Relaxed crystal structures

Rb2GeAs2 (Ibam), relaxed in r2SCAN+rVV10:
{"group": "Ibam", "cell": {"a": 7.244, "b": 13.831, "c": 6.566}, "sites": [["Rb", "8j", 0.1646, 0.3562, 0], ["Ge", "4a", 0, 0, 0.25], ["As", "8j", 0.1667, 0.0995, 0]]}

RbCo2GeO6 (P312), relaxed in r2SCAN+rVV10:
{"group": "P312", "cell": {"a": 4.882, "c": 6.649}, "sites": [["Rb", "1a", 0, 0, 0], ["Co", "1b", 0, 0, 0.5], ["Ge", "1d", "1/3", "2/3", 0.5], ["Co", "1f", "2/3", "1/3", 0.5], ["O", "6l", 0.3363, 0.0031, 0.6447]]}

RbCoGe2O6 (P-31m), relaxed in r2SCAN+rVV10:
{"group": "P-31m", "cell": {"a": 4.914, "c": 6.677}, "sites": [["Rb", "1a", 0, 0, 0], ["Co", "1b", 0, 0, 0.5], ["Ge", "2d", "1/3", "2/3", 0.5], ["O", "6k", 0.3347, 0, 0.6464]]}

RbAlGe2O6 (P-31m), relaxed in r2SCAN+rVV10:
{"group": "P-31m", "cell": {"a": 4.914, "c": 6.756}, "sites": [["Rb", "1a", 0, 0, 0], ["Al", "1b", 0, 0, 0.5], ["Ge", "2d", "1/3", "2/3", 0.5], ["O", "6k", 0.3351, 0, 0.6445]]}

RbAlGe2O6 (C2/m), relaxed in r2SCAN+rVV10:
{"group": "C2/m", "cell": {"a": 4.92, "b": 8.519, "c": 6.942, "beta": 104.19}, "sites": [["Rb", "2d", 0, 0.5, 0.5], ["Al", "2a", 0, 0, 0], ["Ge", "4g", 0, 0.3329, 0], ["O", "4i", 0.7143, 0, 0.1451], ["O", "8j", 0.2179, 0.1674, 0.1448]]}

RbAlGe2O6 (Cmcm), relaxed in r2SCAN+rVV10:
{"group": "Cmcm", "cell": {"a": 8.52, "b": 4.92, "c": 13.454}, "sites": [["Rb", "4c", 0, 0.326, 0.25], ["Al", "4a", 0, 0, 0], ["Ge", "8e", 0.3329, 0, 0], ["O", "8f", 0, 0.6641, 0.0726], ["O", "16h", 0.1674, 0.1679, 0.0724]]}

RbAlGe2O6 (C2/m), relaxed in r2SCAN:
{"group": "C2/m", "cell": {"a": 4.931, "b": 8.537, "c": 7.013, "beta": 104.18}, "sites": [["Rb", "2d", 0, 0.5, 0.5], ["Al", "2a", 0, 0, 0], ["Ge", "4g", 0, 0.333, 0], ["O", "4i", 0.7138, 0, 0.1437], ["O", "8j", 0.2179, 0.1674, 0.143]]}

RbAlGe2O6 (P1), relaxed in r2SCAN+rVV10:
{"group": "P1", "cell": {"a": 8.825, "b": 5.208, "c": 7.699, "alpha": 89.87, "beta": 114.2, "gamma": 90.15}, "sites": [["Rb", "1a", 0.37, 0.33, 0.325], ["Rb", "1a", 0.6456, 0.8299, 0.6519], ["Al", "1a", 0.1114, 0.8356, 0.0778], ["Ge", "1a", 0.9064, 0.3351, 0.9066], ["Ge", "1a", 0.1241, 0.8281, 0.5074], ["Ge", "1a", 0.8998, 0.3305, 0.4799], ["Ge", "1a", 0.399, 0.8358, 0.9375], ["Al", "1a", 0.626, 0.3378, 0.052], ["O", "1a", 0.2714, 0.6988, 0.033], ["O", "1a", 0.7461, 0.1953, 0.947], ["O", "1a", 0.9316, 0.6554, 0.9698], ["O", "1a", 0.0855, 0.1556, 0.0046], ["O", "1a", 0.1951, 0.8319, 0.3288], ["O", "1a", 0.8165, 0.3332, 0.6521], ["O", "1a", 0.0856, 0.5063, 0.5489], ["O", "1a", 0.9418, 1.0048, 0.4573], ["O", "1a", 0.2904, 0.9564, 0.7017], ["O", "1a", 0.7395, 0.4515, 0.2841], ["O", "1a", 0.5276, 0.6026, 0.9106], ["O", "1a", 0.4954, 0.0998, 0.0757]]}

RbAlGe2O6 (C2), relaxed in r2SCAN+rVV10:
{"group": "C2", "cell": {"a": 17.193, "b": 7.629, "c": 5.437, "beta": 108.8}, "sites": [["Rb", "4c", 0.1736, 0.75, 0.1683], ["Al", "4c", 0.3375, -0.0033, 0.3517], ["Ge", "2a", 0, 0.0178, 0], ["Ge", "4c", 0.1675, 0.2505, 0.1531], ["Ge", "2b", 0, 0.7625, 0.5], ["O", "4c", 0.086, 0.1253, 0.1972], ["O", "4c", 0.9657, 0.8882, 0.2119], ["O", "4c", 0.4148, 0.1461, 0.5029], ["O", "4c", 0.2481, 0.1095, 0.1661], ["O", "4c", 0.3046, 0.8947, 0.5876], ["O", "4c", 0.3648, 0.8602, 0.1391]]}

RbCoGe2O6 (P-31m), relaxed in r2SCAN+rVV10:
{"group": "P-31m", "cell": {"a": 4.979, "c": 10.988}, "sites": [["Rb", "2c", "1/3", "2/3", 0], ["Co", "2e", 0, 0, 0.292], ["Ge", "4h", "1/3", "2/3", 0.3033], ["O", "6k", 0.331, 0, 0.3807], ["O", "6k", 0.6637, 0, 0.2045]]}

RbCoGe2O6 (Cmcm), relaxed in r2SCAN+rVV10:
{"group": "Cmcm", "cell": {"a": 8.524, "b": 4.904, "c": 13.409}, "sites": [["Rb", "4c", 0, 0.2957, 0.25], ["Co", "4a", 0, 0, 0], ["Ge", "8e", 0.3332, 0, 0], ["O", "8f", 0, 0.6647, 0.0734], ["O", "16h", 0.1673, 0.1671, 0.0728]]}

RbCoGe2O6 (P63/mcm), no spin, relaxed in r2SCAN+rVV10:
{"group": "P6_3/mcm", "cell": {"a": 4.914, "c": 13.348}, "sites": [["Rb", "2a", 0, 0, 0.25], ["Co", "2b", 0, 0, 0], ["Ge", "4d", "1/3", "2/3", 0], ["O", "12k", 0.3347, 0, 0.0732]]}

RbCoGe2O6 (C2/c), relaxed in r2SCAN+rVV10:
{"group": "C2/c", "cell": {"a": 10.291, "b": 9.368, "c": 5.554, "beta": 106.92}, "sites": [["Rb", "4e", 0, 0.2987, 0.25], ["Co", "4e", 0, 0.8968, 0.25], ["Ge", "8f", 0.2813, 0.0923, 0.1611], ["O", "8f", 0.1053, 0.0595, 0.0913], ["O", "8f", 0.3488, 0.2627, 0.2407], ["O", "8f", 0.3501, 0.0062, -0.0546]]}

NaCoGe2O6 (C2/c), relaxed in r2SCAN+rVV10:
{"group": "C2/c", "cell": {"a": 9.715, "b": 8.613, "c": 5.315, "beta": 106.4}, "sites": [["Na", "4e", 0, 0.3077, 0.25], ["Co", "4e", 0, 0.9178, 0.25], ["Ge", "8f", 0.29, 0.1003, 0.2201], ["O", "8f", 0.1012, 0.0831, 0.1214], ["O", "8f", 0.3629, 0.2795, 0.3272], ["O", "8f", 0.3642, 0.0283, -0.0191]]}

RbCoGe2O6 (R3), relaxed in r2SCAN+rVV10:
{"group": "R3", "cell": {"a": 4.911, "c": 20.182}, "sites": [["Rb", "3a", 0, 0, 0], ["Co", "3a", 0, 0, 0.1658], ["Ge", "3a", 0, 0, 0.4993], ["Ge", "3a", 0, 0, 0.8299], ["O", "9b", 0.0014, 0.3345, 0.1165], ["O", "9b", 0.0028, 0.6682, 0.5469]]}
